Relaxed surfaces of CsTe4Y16Ni14Bi14 (Pm)

Miller indices refer to the conventional cell with roughly a = 7.8 Å, b = 4.5 Å, c = 34.9 Å, beta = 89.9°. A slab's termination, or an adsorbate's site, needn't be the most stable one. Unless it was free, the lattice is the bulk crystal's, which may come from another functional.

A (001) slab (28 Bi, 2 Cs, 28 Ni, 8 Te and 32 Y atoms), relaxed in r2SCAN+rVV10 with the first 88 atoms held:
98
Lattice="7.8414 0 0 0 9.0659 0 0 0 51.239" pbc="T T F"
Y 5.186 0 12.475
Y 1.302 2.266 12.467
Y 5.186 4.533 12.475
Y 1.302 6.799 12.467
Bi 7.818 0 14.45
Bi 7.818 4.533 14.45
Bi 3.899 2.266 14.458
Bi 3.899 6.799 14.458
Ni 5.205 0 15.336
Ni 1.284 2.266 15.336
Ni 5.205 4.533 15.336
Ni 1.284 6.799 15.336
Y 2.588 0 16.283
Y 6.514 2.266 16.282
Y 2.588 4.533 16.283
Y 6.514 6.799 16.282
Bi 5.206 0 18.148
Bi 1.285 2.266 18.149
Bi 5.206 4.533 18.148
Bi 1.285 6.799 18.149
Ni 2.592 0 19.082
Ni 6.513 2.266 19.082
Ni 2.592 4.533 19.082
Ni 6.513 6.799 19.082
Y 7.819 0 20.002
Y 3.899 2.266 20.002
Y 7.819 4.533 20.002
Y 3.899 6.799 20.002
Bi 2.593 0 21.865
Bi 6.514 2.266 21.865
Bi 2.593 4.533 21.865
Bi 6.514 6.799 21.865
Ni 7.821 0 22.796
Ni 3.9 2.266 22.796
Ni 7.821 4.533 22.796
Ni 3.9 6.799 22.796
Y 5.207 0 23.723
Y 1.286 2.266 23.723
Y 5.207 4.533 23.723
Y 1.286 6.799 23.723
Bi 7.821 0 25.581
Bi 3.901 2.266 25.581
Bi 7.821 4.533 25.581
Bi 3.901 6.799 25.581
Ni 5.208 0 26.51
Ni 1.287 2.266 26.51
Ni 5.208 4.533 26.51
Ni 1.287 6.799 26.51
Y 2.594 0 27.441
Y 6.514 2.266 27.441
Y 2.594 4.533 27.441
Y 6.514 6.799 27.441
Bi 5.209 0 29.297
Bi 1.288 2.266 29.297
Bi 5.209 4.533 29.297
Bi 1.288 6.799 29.297
Ni 2.595 0 30.225
Ni 6.516 2.266 30.225
Ni 2.595 4.533 30.225
Ni 6.516 6.799 30.225
Y 7.822 0 31.161
Y 3.901 2.266 31.161
Y 7.822 4.533 31.161
Y 3.901 6.799 31.161
Bi 2.595 0 33.011
Bi 6.516 2.266 33.011
Bi 2.595 4.533 33.011
Bi 6.516 6.799 33.011
Ni 7.824 0 33.947
Ni 3.902 2.266 33.946
Ni 7.824 4.533 33.947
Ni 3.902 6.799 33.946
Y 5.21 0 34.877
Y 1.288 2.266 34.879
Y 5.21 4.533 34.877
Y 1.288 6.799 34.879
Bi 7.822 0 36.742
Bi 3.905 2.266 36.737
Bi 7.822 4.533 36.742
Bi 3.905 6.799 36.737
Ni 5.21 0 37.611
Ni 1.289 2.266 37.609
Ni 5.21 4.533 37.611
Ni 1.289 6.799 37.609
Y 2.605 0 38.739
Y 2.605 4.533 38.739
Y 6.507 2.266 38.754
Y 6.507 6.799 38.754
Cs 7.786 0 8.423
Te 2.607 0 10.918
Te 6.504 2.275 10.961
Te 2.586 4.533 10.951
Te 6.504 6.791 10.961
Te 5.211 0 40.278
Te 1.303 2.251 40.272
Te 5.185 4.533 40.29
Te 1.303 6.815 40.272
Cs 7.839 4.533 42.768

A (011) slab (42 Bi, 3 Cs, 42 Ni, 12 Te and 48 Y atoms), relaxed in r2SCAN+rVV10 with the first 72 atoms held:
147
Lattice="7.8414 0 0 0.0409 35.1525 0 0 0 31.4006" pbc="T T F"
Ni 1.328 18.491 12.446
Y 6.555 19.415 12.566
Te 2.638 2.752 12.685
Bi 1.329 21.254 12.806
Y 5.226 4.281 12.884
Ni 6.556 22.175 12.925
Y 3.942 23.103 13.046
Bi 0.018 6.239 13.139
Ni 5.245 7.118 13.253
Bi 6.557 24.938 13.284
Y 2.629 8.057 13.375
Ni 3.943 25.865 13.405
Y 1.328 26.79 13.525
Bi 5.246 9.906 13.615
Ni 2.633 10.833 13.736
Bi 3.946 28.632 13.765
Y 0.018 11.745 13.854
Ni 1.329 29.497 13.877
Y 6.548 30.632 14.025
Bi 2.634 13.593 14.095
Ni 0.02 14.515 14.215
Te 1.346 32.135 14.22
Y 5.247 15.435 14.334
Bi 0.021 17.277 14.574
Ni 5.249 18.198 14.694
Y 2.635 19.122 14.814
Te 6.543 2.482 14.935
Y 1.342 3.981 15.13
Bi 5.249 20.962 15.053
Ni 2.636 21.883 15.173
Y 7.863 22.811 15.293
Bi 3.94 5.955 15.387
Ni 1.325 6.826 15.5
Bi 2.636 24.646 15.532
Y 6.555 7.764 15.622
Ni 7.864 25.573 15.653
Y 5.251 26.496 15.773
Bi 1.326 9.615 15.863
Ni 6.554 10.54 15.983
Bi 7.863 28.346 16.013
Y 3.94 11.453 16.102
Ni 5.251 29.207 16.125
Bi 6.555 13.301 16.342
Y 2.646 30.326 16.271
Ni 3.941 14.223 16.462
Te 5.236 31.853 16.469
Y 1.327 15.142 16.582
Bi 3.942 16.985 16.821
Cs 7.877 34.6 16.826
Ni 1.328 17.906 16.941
Y 6.555 18.83 17.061
Te 2.638 2.168 17.18
Bi 1.329 20.67 17.301
Y 5.226 3.696 17.379
Ni 6.556 21.59 17.42
Y 3.942 22.518 17.541
Bi 0.018 5.655 17.634
Ni 5.245 6.533 17.748
Bi 6.557 24.353 17.78
Y 2.629 7.472 17.87
Ni 3.943 25.28 17.9
Y 1.328 26.206 18.02
Bi 5.246 9.322 18.11
Ni 2.633 10.248 18.231
Y 0.018 11.16 18.35
Bi 3.946 28.048 18.26
Ni 1.329 28.912 18.372
Y 6.548 30.048 18.52
Bi 2.634 13.008 18.59
Ni 0.02 13.931 18.71
Te 1.346 31.551 18.716
Y 5.247 14.85 18.829
Te 2.695 4.569 7.752
Bi 7.848 7.155 8.501
Y 5.38 5.144 8.672
Y 2.688 8.631 8.906
Bi 5.288 10.601 8.942
Ni 5.3 7.874 9.073
Ni 2.692 11.43 9.44
Y 0.076 12.357 9.406
Bi 2.681 14.227 9.425
Ni 0.07 15.109 9.913
Y 5.289 16.046 9.897
Bi 0.047 17.909 9.915
Te 6.619 3.119 10.406
Ni 5.287 18.786 10.415
Y 2.665 19.718 10.387
Bi 5.27 21.576 10.402
Y 1.415 4.654 10.505
Ni 2.679 22.468 10.887
Y 0.042 23.395 10.86
Bi 2.65 25.245 10.875
Bi 3.935 6.587 10.978
Ni 1.342 7.457 10.974
Y 6.561 8.407 11.187
Y 5.259 27.063 11.329
Bi 1.334 10.195 11.365
Ni 0.071 26.137 11.364
Bi 0.044 28.901 11.41
Ni 6.602 11.189 11.463
Te 5.176 32.195 11.548
Y 3.935 12.053 11.584
Bi 6.543 13.878 11.847
Ni 5.306 29.707 11.834
Ni 3.984 14.843 11.948
Y 2.616 30.746 11.87
Y 1.319 15.724 12.054
Cs 7.691 35.135 12.131
Bi 3.918 17.554 12.333
Bi 7.84 16.672 19.059
Ni 5.285 17.634 19.205
Y 2.62 18.518 19.34
Y 1.44 3.63 19.398
Bi 5.219 20.352 19.537
Te 6.758 2.133 19.631
Ni 2.666 21.305 19.681
Ni 1.377 6.41 19.805
Y 7.842 22.193 19.819
Bi 3.964 5.474 20.031
Bi 2.602 24.023 20.009
Y 6.579 7.225 20.064
Ni 0.05 24.973 20.15
Ni 6.598 10.026 20.278
Y 5.232 25.861 20.277
Bi 1.344 9.073 20.54
Y 3.97 10.899 20.54
Bi 7.837 27.698 20.456
Ni 5.251 28.596 20.58
Ni 3.988 13.694 20.757
Y 2.61 29.698 20.82
Bi 6.58 12.715 21.001
Y 1.355 14.579 21.019
Te 5.226 31.221 21.056
Ni 1.361 17.356 21.241
Bi 3.966 16.38 21.487
Y 6.578 18.261 21.504
Cs 0.052 33.841 21.538
Ni 6.58 21.031 21.721
Bi 1.342 20.054 21.972
Y 3.953 21.93 21.983
Ni 3.964 24.692 22.186
Bi 6.554 23.718 22.447
Y 1.319 25.578 22.458
Ni 1.339 28.258 22.638
Bi 3.933 27.363 22.847
Y 6.5 29.237 22.885
Te 1.2 30.621 23.526

A (010) slab (42 Bi, 3 Cs, 42 Ni, 12 Te and 48 Y atoms), relaxed in r2SCAN+rVV10 with the first 49 atoms held:
147
Lattice="7.8414 0 0 0.0409 34.859 0 0 0 27.7123" pbc="T T F"
Cs 7.836 0.032 12.723
Te 2.638 2.775 12.723
Y 5.226 4.317 12.723
Bi 0.018 6.292 12.723
Ni 5.245 7.178 12.723
Y 2.629 8.125 12.723
Bi 5.246 9.99 12.723
Ni 2.633 10.924 12.723
Y 0.018 11.844 12.723
Bi 2.634 13.707 12.723
Ni 0.02 14.638 12.723
Y 5.247 15.565 12.723
Bi 0.021 17.423 12.723
Ni 5.249 18.351 12.723
Y 2.635 19.283 12.723
Bi 5.249 21.139 12.723
Ni 2.636 22.067 12.723
Y 7.863 23.003 12.723
Bi 2.636 24.853 12.723
Ni 7.864 25.789 12.723
Y 5.251 26.719 12.723
Bi 7.863 28.584 12.723
Ni 5.251 29.452 12.723
Y 2.646 30.581 12.723
Te 5.236 32.122 12.723
Te 6.543 2.797 14.989
Y 1.342 4.309 14.989
Bi 3.94 6.3 14.989
Ni 1.325 7.178 14.989
Y 6.555 8.124 14.989
Bi 1.326 9.991 14.989
Ni 6.554 10.924 14.989
Y 3.94 11.844 14.989
Bi 6.555 13.707 14.989
Ni 3.941 14.638 14.989
Y 1.327 15.565 14.989
Bi 3.942 17.423 14.989
Ni 1.328 18.351 14.989
Y 6.555 19.283 14.989
Bi 1.329 21.139 14.989
Ni 6.556 22.067 14.989
Y 3.942 23.003 14.989
Bi 6.557 24.853 14.989
Ni 3.943 25.788 14.989
Y 1.328 26.721 14.989
Bi 3.946 28.579 14.989
Ni 1.329 29.451 14.989
Y 6.548 30.596 14.989
Te 1.346 32.111 14.989
Te 5.18 31.78 7.739
Te 2.802 3.219 7.877
Cs 0.293 0.121 7.974
Bi 0.018 6.46 8.049
Bi 5.267 10.065 8.009
Bi 2.665 13.733 8.013
Bi 0.047 17.436 8.01
Bi 5.267 21.138 8.011
Bi 2.646 24.832 8.014
Bi 0.043 28.502 8.086
Y 2.656 8.169 8.232
Y 0.056 11.878 8.237
Y 5.282 15.589 8.239
Y 2.662 19.298 8.242
Y 0.04 22.998 8.241
Y 5.261 26.68 8.237
Y 2.642 30.338 8.282
Ni 5.281 7.34 8.437
Ni 2.673 10.97 8.393
Ni 0.061 14.668 8.384
Ni 5.284 18.371 8.384
Ni 2.665 22.073 8.387
Ni 0.059 25.763 8.399
Ni 5.293 29.353 8.405
Y 5.339 4.553 8.49
Y 1.403 4.326 10.32
Te 1.356 32.092 10.329
Te 6.623 2.75 10.442
Ni 1.344 7.213 10.429
Ni 6.594 10.975 10.431
Y 3.931 11.854 10.434
Ni 3.98 14.669 10.434
Y 1.317 15.562 10.425
Ni 1.364 18.374 10.438
Y 6.542 19.27 10.423
Ni 6.59 22.078 10.442
Y 3.927 22.978 10.424
Ni 3.98 25.776 10.446
Y 1.322 26.679 10.446
Y 6.532 30.578 10.406
Bi 3.912 6.347 10.511
Y 6.552 8.168 10.47
Bi 1.316 9.987 10.465
Bi 6.538 13.7 10.46
Bi 3.919 17.406 10.461
Bi 1.302 21.114 10.463
Bi 6.531 24.818 10.469
Bi 3.941 28.516 10.501
Ni 1.342 29.43 10.487
Te 2.746 2.731 17.194
Bi 0.008 6.339 17.2
Y 2.637 8.171 17.237
Bi 5.244 9.987 17.247
Bi 5.218 21.111 17.248
Bi 2.602 24.811 17.241
Bi 7.843 28.512 17.213
Ni 5.249 29.416 17.224
Ni 5.277 7.216 17.281
Ni 2.677 10.977 17.282
Y 0.014 11.854 17.278
Bi 2.62 13.699 17.252
Ni 0.06 14.669 17.278
Y 5.238 15.56 17.287
Bi 7.839 17.404 17.252
Ni 5.284 18.372 17.273
Y 2.619 19.267 17.289
Ni 2.666 22.074 17.268
Y 7.842 22.972 17.289
Ni 0.052 25.769 17.261
Y 5.235 26.666 17.266
Y 2.613 30.57 17.316
Y 5.325 4.325 17.408
Te 5.246 32.077 17.36
Cs 7.834 0.049 17.815
Y 1.509 4.516 19.187
Ni 1.39 7.337 19.263
Ni 6.605 10.968 19.318
Ni 3.985 14.667 19.329
Ni 1.362 18.369 19.329
Ni 6.578 22.068 19.326
Ni 3.965 25.754 19.313
Ni 1.346 29.335 19.303
Y 6.494 30.352 19.437
Y 6.603 8.163 19.473
Y 3.985 11.876 19.475
Y 1.363 15.588 19.474
Y 6.579 19.295 19.471
Y 3.95 22.99 19.472
Y 1.316 26.662 19.475
Bi 3.933 28.478 19.614
Bi 3.967 6.481 19.657
Bi 1.36 10.065 19.701
Bi 6.59 13.733 19.699
Bi 3.967 17.434 19.703
Bi 1.34 21.134 19.701
Bi 6.552 24.822 19.698
Te 6.789 3.284 19.81
Te 1.212 31.757 19.928

A (21-3) slab (56 Bi, 4 Cs, 56 Ni, 16 Te and 64 Y atoms), relaxed in r2SCAN+rVV10 with the first 73 atoms held:
196
Lattice="11.9865 0 0 1.728 35.9839 0 0 0 27.493" pbc="T T F"
Ni 0.854 9.777 11.898
Ni 7.703 13.651 11.927
Ni 2.565 17.494 11.964
Ni 9.414 21.337 12.001
Ni 4.276 25.182 12.037
Ni 11.125 29.032 12.072
Ni 5.986 32.825 12.121
Te 3.427 5.391 12.516
Y 0.865 7.001 12.622
Bi 10.271 9.041 12.596
Y 7.704 10.939 12.622
Bi 5.133 12.869 12.637
Y 2.565 14.788 12.656
Bi 11.982 16.715 12.673
Y 9.413 18.637 12.691
Bi 6.845 20.56 12.71
Y 4.275 22.485 12.727
Bi 1.707 24.405 12.746
Y 11.124 26.334 12.762
Bi 8.555 28.249 12.783
Y 5.986 30.181 12.797
Bi 3.417 32.109 12.814
Y 12.829 34.178 12.788
Te 10.256 35.778 12.884
Ni 5.133 10.145 13.334
Ni 11.982 14.019 13.363
Ni 6.844 17.862 13.4
Ni 1.706 21.705 13.437
Ni 8.555 25.55 13.474
Ni 3.418 29.401 13.509
Ni 10.266 33.195 13.558
Te 7.696 5.777 13.935
Y 5.12 7.37 14.03
Bi 2.564 9.417 14.031
Cs 10.256 2.973 14.132
Y 11.979 11.307 14.055
Bi 9.413 13.238 14.074
Y 6.843 15.155 14.092
Bi 4.275 17.083 14.11
Y 1.706 19.005 14.128
Bi 11.124 20.928 14.146
Y 8.554 22.853 14.163
Bi 5.986 24.773 14.183
Y 3.417 26.702 14.199
Bi 12.835 28.617 14.219
Y 10.266 30.547 14.236
Y 5.133 34.536 14.241
Te 0.841 0.158 14.346
Bi 7.698 32.472 14.254
Ni 9.412 10.512 14.771
Ni 4.274 14.387 14.8
Ni 11.123 18.23 14.837
Ni 5.985 22.073 14.873
Ni 12.834 25.918 14.91
Ni 7.696 29.768 14.945
Ni 2.558 33.561 14.994
Te 11.985 6.126 15.389
Y 9.423 7.737 15.495
Bi 6.842 9.777 15.469
Y 4.275 11.675 15.495
Bi 1.705 13.604 15.51
Y 11.123 15.523 15.529
Bi 8.554 17.451 15.546
Y 5.985 19.373 15.564
Bi 3.416 21.296 15.583
Y 12.834 23.221 15.6
Bi 10.265 25.141 15.619
Y 7.696 27.069 15.635
Bi 5.127 28.985 15.655
Y 2.557 30.917 15.67
Bi 11.975 32.844 15.687
Y 9.4 34.914 15.66
Te 5.1 0.53 15.757
Te 2.276 4.684 7.975
Bi 9.303 8.117 8.204
Bi 4.117 11.811 8.221
Te 9.408 34.201 8.218
Bi 10.957 15.625 8.258
Bi 5.824 19.447 8.296
Bi 12.683 23.276 8.332
Bi 7.563 27.095 8.368
Bi 2.475 30.871 8.42
Cs 5.772 1.582 8.466
Y 6.825 10.027 8.458
Y 1.67 13.858 8.492
Y 8.519 17.69 8.532
Y 11.92 6.336 8.628
Y 3.387 21.525 8.569
Y 10.247 25.357 8.604
Y 5.15 29.166 8.637
Y 12.018 32.871 8.642
Ni 4.288 9.239 9.234
Te 6.697 5.008 9.291
Ni 11.15 13.049 9.259
Ni 6.018 16.848 9.286
Ni 12.871 20.675 9.323
Ni 7.74 24.503 9.36
Ni 2.621 28.315 9.395
Ni 9.458 32.042 9.481
Bi 1.734 8.483 9.692
Y 11.096 10.211 9.735
Bi 8.606 12.194 9.721
Y 5.97 13.971 9.737
Bi 3.485 16.012 9.735
Y 4.092 6.29 9.754
Y 12.823 17.805 9.776
Bi 10.338 19.843 9.769
Y 7.69 21.642 9.812
Bi 5.206 23.676 9.805
Y 2.562 25.479 9.847
Bi 12.066 27.508 9.84
Y 9.426 29.31 9.885
Bi 6.929 31.328 9.93
Y 4.272 33.103 9.931
Te 1.797 34.914 9.888
Ni 8.522 9.456 10.491
Ni 3.396 13.327 10.504
Ni 10.244 17.156 10.546
Ni 5.111 20.988 10.584
Ni 11.965 24.824 10.622
Ni 6.835 28.647 10.665
Ni 1.713 32.42 10.75
Cs 1.733 2.265 11.041
Y 8.454 6.608 11.042
Te 11.06 5.017 11.099
Bi 5.988 8.662 11.178
Y 3.442 10.615 11.198
Bi 0.865 12.479 11.223
Y 10.291 14.438 11.226
Bi 7.713 16.3 11.248
Y 5.159 18.271 11.255
Bi 2.582 20.137 11.283
Y 12.011 22.11 11.289
Bi 9.437 23.977 11.32
Y 6.879 25.944 11.326
Y 8.581 33.788 11.319
Te 5.931 35.312 11.291
Bi 4.308 27.813 11.359
Y 1.74 29.769 11.373
Bi 11.147 31.665 11.433
Ni 1.672 10.913 16.185
Ni 8.522 14.774 16.239
Ni 3.383 18.628 16.272
Ni 10.232 22.474 16.306
Ni 5.094 26.319 16.343
Ni 11.947 30.164 16.382
Ni 6.822 33.905 16.372
Te 4.12 6.372 16.748
Y 1.729 8.211 16.763
Y 8.575 12.084 16.915
Y 3.434 15.953 16.943
Bi 11.125 10.073 16.968
Y 10.284 19.807 16.981
Y 5.149 23.653 17.018
Bi 5.962 13.915 17.061
Bi 12.804 17.763 17.098
Bi 7.666 21.607 17.136
Y 12.006 27.497 17.053
Y 6.877 31.3 17.092
Bi 4.274 33.092 17.069
Y 1.729 35.373 17.142
Bi 2.531 25.449 17.173
Bi 9.4 29.291 17.205
Cs 6.934 3.835 17.26
Te 9.391 0.824 17.45
Ni 5.836 11.243 17.447
Ni 0.739 15.101 17.488
Ni 7.593 18.941 17.524
Ni 2.456 22.786 17.558
Ni 9.307 26.63 17.595
Ni 4.159 30.468 17.641
Ni 11.002 34.282 17.658
Y 5.743 8.482 18.01
Te 8.395 7.315 18.324
Y 0.856 12.416 18.276
Y 7.682 16.277 18.324
Bi 3.373 10.552 18.438
Y 2.532 20.133 18.359
Y 9.382 23.979 18.394
Y 4.248 27.818 18.439
Y 5.905 35.456 18.409
Y 11.109 31.685 18.468
Bi 10.298 14.486 18.576
Bi 5.154 18.359 18.619
Ni 10.418 11.877 18.731
Bi 12 22.212 18.664
Bi 6.865 26.055 18.701
Bi 1.727 29.891 18.742
Bi 8.531 33.69 18.694
Ni 5.256 15.758 18.783
Ni 12.099 19.609 18.816
Ni 6.962 23.453 18.852
Ni 1.829 27.291 18.895
Ni 8.677 31.107 18.944
Ni 3.561 34.485 19.054
Te 1.653 0.891 19.326

A (212) slab (56 Bi, 4 Cs, 56 Ni, 16 Te and 64 Y atoms), relaxed in r2SCAN+rVV10 with the first 76 atoms held:
196
Lattice="11.9865 0 0 -5.103 35.3548 0 0 0 29.062" pbc="T T F"
Ni 9.438 8.147 12.331
Y 5.16 16.663 12.27
Y 7.73 20.412 12.404
Ni 0.021 11.923 12.469
Y -1.687 24.162 12.538
Te 4.293 3.664 12.568
Ni 2.591 15.667 12.603
Bi 6.868 7.191 12.67
Ni 5.161 19.411 12.736
Y 0.882 27.91 12.671
Bi 9.439 10.92 12.801
Y 3.458 31.798 12.836
Bi 0.022 14.667 12.935
Ni 7.73 23.157 12.869
Ni -1.686 26.909 13.004
Bi 2.592 18.413 13.068
Ni 0.883 30.602 13.127
Bi 5.161 22.159 13.201
Y 1.718 5.081 13.301
Bi 7.731 25.903 13.335
Y 4.301 8.915 13.465
Bi -1.687 29.665 13.469
Y 6.869 12.665 13.597
Te 0.894 33.223 13.584
Y 9.439 16.416 13.732
Ni 1.73 7.9 13.793
Ni 4.3 11.675 13.932
Y 0.022 20.165 13.866
Te 8.583 3.393 14.038
Y 2.592 23.915 14
Bi -0.838 6.952 14.134
Ni 6.87 15.419 14.065
Y 5.162 27.661 14.134
Ni -2.547 19.164 14.198
Bi 1.731 10.672 14.263
Ni 0.023 22.909 14.331
Y -4.262 31.567 14.286
Bi 4.301 14.42 14.397
Cs 3.425 0.527 14.532
Bi 6.871 18.165 14.53
Ni 2.593 26.66 14.465
Ni 5.162 30.356 14.59
Bi -2.546 21.912 14.663
Y 6.021 4.821 14.789
Bi 0.023 25.656 14.796
Y 8.577 8.669 14.923
Bi 2.594 29.412 14.933
Te 5.153 32.99 15.024
Y -0.838 12.417 15.06
Y 1.732 16.169 15.194
Ni 6.01 7.652 15.255
Y 4.301 19.918 15.328
Ni 8.579 11.428 15.393
Te 0.865 3.169 15.491
Ni -0.837 15.172 15.526
Y 6.871 23.667 15.462
Bi 3.44 6.696 15.594
Y -2.546 27.416 15.595
Bi 6.01 10.426 15.725
Ni 1.732 18.916 15.66
Ni 4.302 22.662 15.793
Y 0.03 31.303 15.76
Bi 8.58 14.172 15.858
Ni 6.872 26.414 15.928
Bi -0.837 17.918 15.992
Bi 1.733 21.664 16.125
Ni -2.546 30.107 16.051
Y 10.276 4.586 16.225
Bi 4.303 25.409 16.259
Y 0.873 8.42 16.389
Bi 6.871 29.17 16.393
Y 3.441 12.17 16.521
Te -2.535 32.728 16.507
Ni 10.288 7.405 16.716
Y 6.011 15.921 16.656
Y 8.58 19.67 16.79
Te 3.557 6.681 7.835
Y 0.858 6.118 9.235
Y 3.394 9.516 9.16
Y 6.052 13.427 9.315
Te 7.629 4.509 9.495
Y 8.613 17.142 9.476
Bi 10.309 7.827 9.627
Y -0.805 20.882 9.614
Ni 0.913 8.766 9.739
Bi 0.931 11.49 9.694
Ni 3.531 12.395 9.739
Y 1.766 24.61 9.742
Bi 3.482 15.166 9.862
Ni 6.093 16.115 9.898
Y 4.32 28.318 9.861
Bi 6.049 18.894 9.999
Ni 8.66 19.847 10.036
Bi 8.618 22.632 10.131
Y 6.833 32.083 10.104
Te 4.249 33.394 10.138
Ni -0.758 23.585 10.17
Bi -0.797 26.366 10.255
Ni 1.801 27.301 10.303
Y 5.131 5.676 10.402
Bi 1.743 30.076 10.44
Ni 4.324 30.893 10.447
Y 7.829 9.425 10.495
Y -1.617 13.131 10.576
Y 0.944 16.874 10.713
Y 3.513 20.615 10.847
Te 0.063 3.907 11.04
Ni 5.119 8.47 11.045
Ni 7.745 12.17 11.028
Y 6.082 24.348 10.981
Y -3.335 28.067 11.117
Ni -1.671 15.904 11.16
Cs 7.372 1.143 11.313
Bi 5.218 11.139 11.289
Ni 0.898 19.645 11.294
Bi 2.591 7.45 11.361
Ni 3.467 23.383 11.43
Y -0.727 31.777 11.408
Bi 7.798 14.869 11.499
Bi -1.62 18.611 11.635
Ni 6.037 27.107 11.564
Y 9.426 5.343 11.73
Ni -3.386 30.786 11.742
Bi 0.948 22.354 11.773
Bi 3.515 26.088 11.908
Te -3.251 33.425 11.89
Y 0.005 9.211 12.037
Y 2.608 12.916 12.113
Bi 6.075 29.799 12.06
Te 5.003 2.857 16.927
Ni 0.847 11.191 16.889
Bi 7.72 6.513 17
Ni 3.416 14.937 17.017
Y -0.806 23.384 17
Ni 5.986 18.683 17.146
Y 1.756 27.117 17.112
Bi 10.284 10.179 17.162
Bi 0.863 13.927 17.299
Ni 8.564 22.418 17.287
Y 4.324 31.04 17.276
Cs 11.754 0.036 17.44
Bi 3.436 17.67 17.431
Ni -0.85 26.145 17.422
Ni 1.74 29.83 17.483
Y 2.533 4.563 17.622
Bi 6.01 21.417 17.564
Bi -3.395 25.146 17.691
Y 5.08 8.273 17.836
Bi -0.848 28.871 17.802
Y 7.659 11.985 17.977
Te 1.708 32.458 18.019
Y -1.763 15.72 18.118
Ni 2.595 7.201 18.232
Y 0.815 19.457 18.256
Ni 5.141 10.97 18.387
Y 3.391 23.189 18.391
Ni 7.703 14.689 18.503
Y 5.949 26.911 18.485
Bi 0.037 6.29 18.632
Ni -1.711 18.424 18.633
Te 9.349 2.959 18.728
Y 6.717 4.271 18.825
Bi 2.557 9.967 18.772
Ni 0.873 22.154 18.807
Y -3.389 30.903 18.786
Bi 5.133 13.686 18.907
Ni 3.44 25.9 18.94
Bi 7.709 17.423 19.031
Ni 6.064 29.587 19.012
Bi -1.706 21.138 19.189
Y 9.455 7.92 19.26
Bi 0.893 24.878 19.341
Ni 6.719 7.083 19.429
Y 0.02 11.674 19.4
Bi 3.469 28.633 19.395
Y 2.594 15.413 19.53
Te 5.983 32.168 19.549
Ni 9.329 10.762 19.581
Ni -0.091 14.505 19.725
Y 5.175 19.15 19.659
Y 7.758 22.88 19.799
Bi 4.312 6.002 19.925
Ni 2.484 18.238 19.865
Y -1.64 26.591 19.941
Ni 5.058 21.977 20.006
Y 0.914 30.353 19.98
Bi 6.93 9.672 20.089
Ni 7.616 25.698 20.115
Bi 9.483 13.389 20.219
Ni -1.798 29.282 20.239
Cs 3.331 34.884 20.306
Bi 0.071 17.127 20.354
Bi 2.659 20.854 20.504
Bi 5.238 24.593 20.62
Bi 7.795 28.308 20.623
Te -1.441 31.512 21.288
